Relaxed structures: R3m BaTiO3(11-20) on P-4m2 InGaAs2(100) [zincblende (110)]

3 cells of BaTiO3(11-20) on 3 of InGaAs2(100), with [0001] along [011]; the film is strained by +4.7% and +3.2% in the plane and −1.4% along its normal. The learned potential PET-MAD placed the film on the substrate, for up to three pairs of terminations. DFT then relaxed up to 6 Å on each side of the interface, with the rest of the substrate held and the rest of the film rigid, and the same atoms of each slab alone.

The interface (36 As, 21 Ba, 18 Ga, 18 In, 63 O and 21 Ti atoms), relaxed in r2SCAN+rVV10:
177
Lattice="4.1287 5.929 0 -8.2574 5.929 0 0 0 57.6" pbc="T T F"
As -2.07 4.101 6.946
As 2.058 4.101 6.946
As -2.07 10.031 6.946
In -4.135 5.509 7.585
In -0.006 5.509 7.585
In -4.135 11.438 7.585
Ga -2.063 2.978 9.146
Ga 2.066 2.978 9.146
Ga -2.063 8.907 9.146
As 0 1.605 9.193
As -4.128 7.534 9.193
As 0 7.534 9.193
As -2.064 4.307 11.262
As 2.065 4.307 11.262
In -4.128 5.923 11.285
In 0.001 5.923 11.285
As -2.064 10.236 11.262
In -4.128 11.852 11.285
As 0 1.602 13.334
Ga -2.064 2.965 13.334
Ga 2.064 2.965 13.334
As -4.129 7.531 13.334
As 0 7.531 13.334
Ga -2.064 8.893 13.334
In 0 0 15.398
As -2.064 4.327 15.398
As 2.064 4.327 15.398
In -4.129 5.929 15.398
In 0 5.929 15.398
As -2.064 10.256 15.398
As 0 1.602 17.463
Ga -2.064 2.965 17.463
Ga 2.064 2.965 17.463
As -4.129 7.531 17.463
As 0 7.531 17.463
Ga -2.064 8.893 17.463
In 0 0 19.527
As -2.064 4.327 19.527
As 2.064 4.327 19.527
In -4.129 5.929 19.527
In 0 5.929 19.527
As -2.064 10.256 19.527
As 0 1.602 21.591
Ga -2.064 2.965 21.591
Ga 2.064 2.965 21.591
As -4.129 7.531 21.591
As 0 7.531 21.591
Ga -2.064 8.893 21.591
In 0 0 23.656
As -2.064 4.327 23.656
As 2.064 4.327 23.656
In -4.129 5.929 23.656
In 0 5.929 23.656
As -2.064 10.256 23.656
Ga -6.167 8.826 25.627
Ga -2.077 2.965 25.723
As -0.035 7.573 25.678
As 0.002 1.59 25.756
As -4.119 7.478 25.784
Ga -2.102 8.932 25.761
As 2.08 4.412 27.53
In -0.015 5.929 27.674
As -2.08 4.332 27.78
In -8.215 5.95 27.871
In -4.168 5.945 27.942
As -2.067 10.21 27.915
Ga -6.079 9.039 29.517
Ga -2.042 8.551 29.821
As 0.001 1.86 29.851
Ga -2.312 3.019 29.857
As 0.047 7.201 29.889
As -4.273 7.527 30.08
O -2.594 4.184 31.313
O 0.41 0.951 31.386
O -1.99 9.23 31.599
Ba -5.535 5.716 32.559
Ba 1.375 3.65 32.8
Ti -2.187 4.928 32.925
O -2.691 6.67 32.882
Ba 0.062 7.838 32.899
Ti -3.277 8.806 32.899
O -4.148 10.413 32.883
Ti -0.586 0.781 33.008
O -1.28 2.409 32.958
O -0.615 5.117 33.955
O -3.462 4.243 34.114
O 2.039 5.999 34.052
O -4.865 8.034 34.061
O -7.489 7.013 34.188
O -2.07 9.124 34.266
O 1.44 3.544 35.53
O 0.094 7.514 35.547
Ba -1.312 2.806 35.612
O -5.434 5.61 35.586
Ti 0.762 5.801 35.581
Ba -2.711 6.752 35.617
Ti -6.074 7.768 35.565
Ba -4.093 10.656 35.621
Ti -4.804 3.906 35.657
O -3.402 4.165 36.914
O -0.65 5.154 36.912
O 2.084 6.11 36.874
O -4.755 8.114 36.893
O 0.713 1.194 36.973
O -1.988 9.153 36.986
Ti -0.565 0.916 38.354
O -1.292 2.598 38.357
Ba 1.453 3.784 38.354
Ti -1.941 4.869 38.354
Ba -5.428 5.76 38.354
O -2.669 6.551 38.357
Ba 0.076 7.737 38.354
Ti -3.318 8.822 38.354
O -4.045 10.503 38.357
O 0.675 1.188 39.74
O -0.701 5.14 39.74
O -2.077 9.093 39.74
O -3.453 4.149 39.766
O 2.052 6.125 39.766
O -4.829 8.102 39.766
Ba -1.3 2.796 41.142
O 1.46 3.586 41.145
Ti -4.694 3.881 41.142
O -5.421 5.562 41.145
Ti 0.811 5.857 41.142
Ba -2.676 6.748 41.142
O 0.084 7.539 41.145
Ti -6.07 7.833 41.142
Ba -4.052 10.701 41.142
O -3.454 4.152 42.528
O 2.051 6.128 42.528
O -4.83 8.105 42.528
O 0.676 1.184 42.554
O -0.7 5.137 42.554
O -2.077 9.09 42.554
Ti -0.565 0.916 43.93
O -1.292 2.598 43.933
Ba 1.453 3.784 43.93
Ti -1.941 4.869 43.93
Ba -5.428 5.76 43.93
O -2.669 6.551 43.933
Ba 0.076 7.737 43.93
Ti -3.318 8.822 43.93
O -4.045 10.503 43.933
O 0.675 1.188 45.316
O -3.453 4.149 45.342
O -0.701 5.14 45.316
O 2.052 6.125 45.342
O -4.829 8.102 45.342
O -2.077 9.093 45.316
Ba -1.328 2.796 46.678
Ba -2.704 6.749 46.678
Ba -4.081 10.701 46.678
O 1.46 3.591 46.751
Ti -4.705 3.894 46.753
O -5.421 5.567 46.751
Ti 0.8 5.87 46.753
O 0.084 7.544 46.751
Ti -6.081 7.846 46.753
O 0.67 1.188 47.977
O -0.706 5.141 47.977
O -2.082 9.094 47.977
O -3.552 4.084 48.225
O 1.953 6.061 48.225
O -4.928 8.037 48.225
Ti -0.457 0.95 49.384
O -1.397 2.575 49.434
Ti -1.834 4.903 49.384
O -2.774 6.527 49.434
Ti -3.21 8.856 49.384
O -4.15 10.48 49.434
Ba 1.384 3.756 49.614
Ba -5.497 5.732 49.614
Ba 0.007 7.709 49.614
O 0.725 1.187 50.633
O -0.651 5.14 50.633
O -2.027 9.093 50.633

The strained slab of R3m BaTiO3(11-20) alone (21 Ba, 63 O and 21 Ti atoms), relaxed in r2SCAN+rVV10:
105
Lattice="4.1287 5.929 0 -8.2574 5.929 0 0 0 32" pbc="T T F"
O -0.551 5.137 6.539
O -2.225 9.028 6.507
O 0.791 1.244 6.555
Ba 1.39 3.75 7.542
Ba -5.419 5.709 7.545
Ba -0.159 7.638 7.524
O -1.399 2.6 7.692
Ti -1.759 4.733 7.739
O -2.756 6.282 7.721
Ti -0.42 0.945 7.756
Ti -3.347 8.991 7.822
O -4.191 10.655 7.75
O -4.92 8.056 8.831
O -3.601 3.979 8.946
O 1.912 6.101 8.933
O 0.65 1.224 9.195
O -0.688 5.058 9.197
O -2.156 9.125 9.176
O 1.492 3.582 10.396
Ti -4.719 3.872 10.403
O -5.424 5.579 10.365
Ti 0.78 5.862 10.384
Ba -2.703 6.699 10.434
O 0.006 7.516 10.412
Ti -6.077 7.841 10.394
Ba -1.363 2.759 10.474
Ba -4.088 10.74 10.515
O -4.793 8.095 11.733
O -3.444 4.146 11.766
O 2.071 6.135 11.768
O 0.707 1.194 11.877
O -0.693 5.111 11.882
O -2.078 9.092 11.876
Ti -0.576 0.915 13.22
O -1.304 2.597 13.223
Ba 1.441 3.783 13.22
Ti -1.953 4.868 13.22
Ba -5.44 5.759 13.22
O -2.68 6.55 13.223
Ba 0.065 7.735 13.22
Ti -3.329 8.82 13.22
O -4.056 10.502 13.223
O 0.664 1.186 14.607
O -3.464 4.148 14.632
O -0.712 5.139 14.607
O 2.041 6.124 14.632
O -4.84 8.101 14.632
O -2.089 9.092 14.607
Ba -1.311 2.795 16.009
O 1.449 3.585 16.011
Ti -4.705 3.88 16.009
O -5.432 5.561 16.011
Ti 0.8 5.856 16.009
Ba -2.687 6.747 16.009
O 0.073 7.538 16.011
Ti -6.081 7.832 16.009
Ba -4.064 10.7 16.009
O 0.665 1.183 17.42
O -3.465 4.151 17.395
O -0.712 5.136 17.42
O 2.04 6.127 17.395
O -4.841 8.104 17.395
O -2.088 9.089 17.42
Ti -0.576 0.915 18.797
O -1.304 2.597 18.799
Ba 1.441 3.783 18.797
Ti -1.953 4.868 18.797
Ba -5.44 5.759 18.797
O -2.68 6.55 18.799
Ba 0.065 7.735 18.797
Ti -3.329 8.82 18.797
O -4.056 10.502 18.799
O 0.664 1.186 20.183
O -3.464 4.148 20.209
O -0.712 5.139 20.183
O 2.041 6.124 20.209
O -4.84 8.101 20.209
O -2.089 9.092 20.183
Ba -1.339 2.795 21.544
Ba -2.716 6.748 21.544
Ba -4.092 10.7 21.544
O 1.449 3.59 21.618
Ti -4.716 3.893 21.619
O -5.432 5.566 21.618
Ti 0.789 5.869 21.619
O 0.073 7.543 21.618
Ti -6.092 7.845 21.619
O 0.659 1.187 22.843
O -0.717 5.14 22.843
O -2.094 9.093 22.843
O -3.563 4.083 23.092
O 1.941 6.059 23.092
O -4.94 8.036 23.092
Ti -0.469 0.949 24.251
O -1.409 2.574 24.301
Ti -1.845 4.902 24.251
O -2.785 6.526 24.301
Ti -3.221 8.855 24.251
O -4.161 10.479 24.301
Ba 1.372 3.755 24.48
Ba -5.509 5.731 24.48
Ba -0.004 7.708 24.48
O 0.714 1.186 25.499
O -0.662 5.139 25.499
O -2.039 9.092 25.499

The interface (36 As, 21 Ba, 18 Ga, 18 In, 63 O and 21 Ti atoms), relaxed in r2SCAN+rVV10:
177
Lattice="4.1287 5.929 0 -8.2574 5.929 0 0 0 57.6" pbc="T T F"
As -0.004 1.472 6.828
As -4.133 7.401 6.828
As -0.004 7.401 6.828
Ga -2.068 2.571 7.597
Ga -6.197 8.5 7.597
Ga -2.068 8.5 7.597
In 0.001 0.029 9.063
In -4.128 5.958 9.063
In 0.001 5.958 9.063
As -2.065 4.346 9.257
As 2.063 4.346 9.257
As -2.065 10.274 9.257
As 0.002 1.565 11.234
As -4.127 7.494 11.234
As 0.002 7.494 11.234
Ga -2.063 2.944 11.299
Ga -6.191 8.873 11.299
Ga -2.063 8.873 11.299
In 0 0 13.335
As -2.064 4.327 13.335
As 2.064 4.327 13.335
In -4.129 5.929 13.335
In 0 5.929 13.335
As -2.064 10.256 13.335
As 0 1.602 15.399
Ga -2.064 2.965 15.399
Ga 2.064 2.965 15.399
As -4.129 7.531 15.399
As 0 7.531 15.399
Ga -2.064 8.893 15.399
In 0 0 17.463
As -2.064 4.327 17.463
As 2.064 4.327 17.463
In -4.129 5.929 17.463
In 0 5.929 17.463
As -2.064 10.256 17.463
As 0 1.602 19.528
Ga -2.064 2.965 19.528
Ga 2.064 2.965 19.528
As -4.129 7.531 19.528
As 0 7.531 19.528
Ga -2.064 8.893 19.528
In 0 0 21.592
As -2.064 4.327 21.592
As 2.064 4.327 21.592
In -4.129 5.929 21.592
In 0 5.929 21.592
As -2.064 10.256 21.592
As 0 1.602 23.656
Ga -2.064 2.965 23.656
Ga 2.064 2.965 23.656
As -4.129 7.531 23.656
As 0 7.531 23.656
Ga -2.064 8.893 23.656
As 2.048 4.354 25.637
As -2.013 4.339 25.734
In -4.094 5.908 25.713
As -2.066 10.276 25.717
In -0.022 0.032 25.758
In 0.024 5.99 25.77
Ga 2.035 2.961 27.618
As -4.117 7.587 27.71
Ga -2.077 3.06 27.85
Ga -2.004 8.917 27.775
As -0.033 1.598 27.877
As 0.049 7.547 27.883
As 2.055 4.002 29.729
In -4.177 11.504 29.665
As -2.015 4.821 29.773
In -4.397 6.111 29.823
In 0.477 6.042 30.042
As -1.982 10.027 29.96
O -2.068 3.939 31.386
O -4.952 7.403 31.492
O -0.32 0.583 31.65
Ba 0.319 3.104 32.404
Ba -1.189 6.961 32.846
Ba -6.457 5.22 32.873
Ti 2.558 6.19 32.92
O -5.251 9.997 32.921
O -2.418 1.868 33.049
Ti -2.961 3.946 33.031
O -3.682 5.56 32.98
Ti -4.675 8.274 33.008
O -3.107 8.431 34.033
O -4.537 3.306 34.155
O -1.619 4.359 34.217
O 0.941 5.406 34.19
O -5.931 7.514 34.2
O -0.348 0.516 34.361
O -6.457 4.843 35.583
Ti -0.242 5.134 35.565
Ba -3.762 6.063 35.64
O -1.047 6.808 35.599
Ti -1.654 9.086 35.607
Ba -2.401 2.064 35.686
O 0.369 2.95 35.676
Ti -7.251 7.207 35.666
Ba -5.146 10.058 35.673
O -4.522 3.437 36.951
O -1.791 4.431 37.041
O 1.034 5.458 36.977
O -5.882 7.42 36.98
O -3.145 8.407 36.987
O -0.333 0.536 37.057
O -2.368 1.919 38.41
Ba 0.377 3.105 38.408
Ti -3.017 4.19 38.408
Ba -6.504 5.081 38.408
O -3.744 5.872 38.41
Ti 2.488 6.166 38.408
Ba -0.999 7.057 38.408
Ti -4.393 8.142 38.408
O -5.12 9.824 38.41
O -0.4 0.508 39.794
O -4.528 3.47 39.82
O -1.777 4.461 39.794
O 0.977 5.446 39.82
O -5.905 7.423 39.82
O -3.153 8.414 39.794
Ba -2.375 2.117 41.196
O 0.385 2.907 41.199
O -6.497 4.883 41.199
Ti -0.264 5.178 41.196
Ba -3.751 6.069 41.196
O -0.992 6.86 41.199
Ti -7.146 7.154 41.196
Ti -1.641 9.131 41.196
Ba -5.128 10.022 41.196
O -0.4 0.505 42.608
O -4.529 3.473 42.582
O -1.776 4.458 42.608
O 0.976 5.449 42.582
O -5.905 7.426 42.582
O -3.152 8.411 42.608
O -2.368 1.919 43.987
Ba 0.377 3.105 43.984
Ti -3.017 4.19 43.984
Ba -6.504 5.081 43.984
O -3.744 5.872 43.987
Ti 2.488 6.166 43.984
Ba -0.999 7.057 43.984
Ti -4.393 8.142 43.984
O -5.12 9.824 43.987
O -0.4 0.508 45.37
O -4.528 3.47 45.396
O -1.777 4.461 45.37
O 0.977 5.446 45.396
O -5.905 7.423 45.396
O -3.153 8.414 45.37
Ba -2.404 2.117 46.732
Ba -3.78 6.07 46.732
Ba -5.156 10.022 46.732
O 0.385 2.912 46.805
O -6.496 4.888 46.805
Ti -0.275 5.191 46.806
O -0.992 6.864 46.805
Ti -7.157 7.167 46.806
Ti -1.652 9.143 46.806
O -0.405 0.509 48.03
O -1.782 4.462 48.03
O -3.158 8.415 48.03
O -4.628 3.405 48.279
O 0.877 5.381 48.279
O -6.004 7.358 48.279
Ti -2.909 4.224 49.438
Ti 2.596 6.2 49.438
Ti -4.285 8.177 49.438
O -2.473 1.896 49.488
O -3.849 5.848 49.488
O -5.225 9.801 49.488
Ba 0.308 3.077 49.667
Ba -6.573 5.053 49.667
Ba -1.068 7.03 49.667
O -0.35 0.508 50.687
O -1.727 4.461 50.687
O -3.103 8.414 50.687
